Crystal record: AgHgSc2Au4Si4 (Imm2)

AgHgSc2Au4Si4 was built from MgScAu2Si2 (P-6m2; itself a constructed crystal) by replacing Mg by Hg, then replacing 50% of the Hg by Ag in an ordered pattern.

How was it computed?
r2SCAN: meta-GGA DFT (our DFT code), gave the structure
HSE06: hybrid DFT (our DFT code), relaxed for itself
PBEsol: plane-wave DFT (our DFT code), relaxed for itself

Computing times, on virtual CPUs of a shared AMD EPYC server
Method | k-points | One run
r2SCAN (our DFT code) | 7×7×7 | 3 min on 1 CPU
PBEsol (our DFT code) | 7×7×7 | 1.9 min on 1 CPU
rMS-RPBEl (VASP) | 7×7×7 | not given
r2SCAN+SOC (our DFT code) | 7×7×7 | 2.1 min on 4 CPUs
HSE06 (our DFT code) | 7×7×7 | 65 s on 16 CPUs
HSE03 (our DFT code) | 7×7×7 | 68 s on 16 CPUs
One run is the wall time to compute the 12-atom cell from scratch, at fixed geometry with those k-points, plus any analysis of its bands, orbitals and charges, which differs between methods.

HSE06 tends to make a metal's bands too wide and its moments too large, so a GGA is often nearer to measurement. The density of states is a broadened average over interpolated bands, and can be 20% or more from the value at the Fermi level itself.

Where are the atoms?
The crystal is orthorhombic (Imm2). Its primitive cell in extended XYZ format, in Å:
12
Lattice="2.1275 -3.6849 0 -6.4095 -3.7005 0 4.2685 0.0078 -6.8827" pbc="T T T"
Ag -2.153 -3.7 -3.441
Hg 2.106 -3.697 -3.441
Si 4.279 -2.443 -5.534
Si -0.007 -2.461 -5.625
Si -2.13 -6.143 -1.348
Si -0.007 -2.461 -1.257
Sc -2.138 -3.691 -6.873
Sc -2.138 -3.691 -0.01
Au 2.135 -1.224 -5.087
Au -0.011 -4.919 -5.089
Au -4.275 -4.925 -1.795
Au -0.011 -4.919 -1.794

What does the calculation predict?
Formation energy (eV/atom): r2SCAN gives −0.338, HSE06 gives −0.339, PBEsol gives −0.391
Volume per atom (Å³): r2SCAN gives 18.06, HSE06 gives 18.00, PBEsol gives 17.43
Bulk modulus (GPa): PBEsol gives 113
Density of states within 0.4 eV of E_F (states/eV per atom): r2SCAN gives 0.32, HSE06 gives 0.26, PBEsol gives 0.35

It has no band gap in r2SCAN. It has none in HSE06 or HSE03 either.

What is known of its stability?
At 0 K, r2SCAN finds no imaginary vibration at the zone centre. Its r2SCAN energy of mixing from HgScAu2Si2 and AgScAu2Si2 in the P-6m2 structure is +10 meV/atom.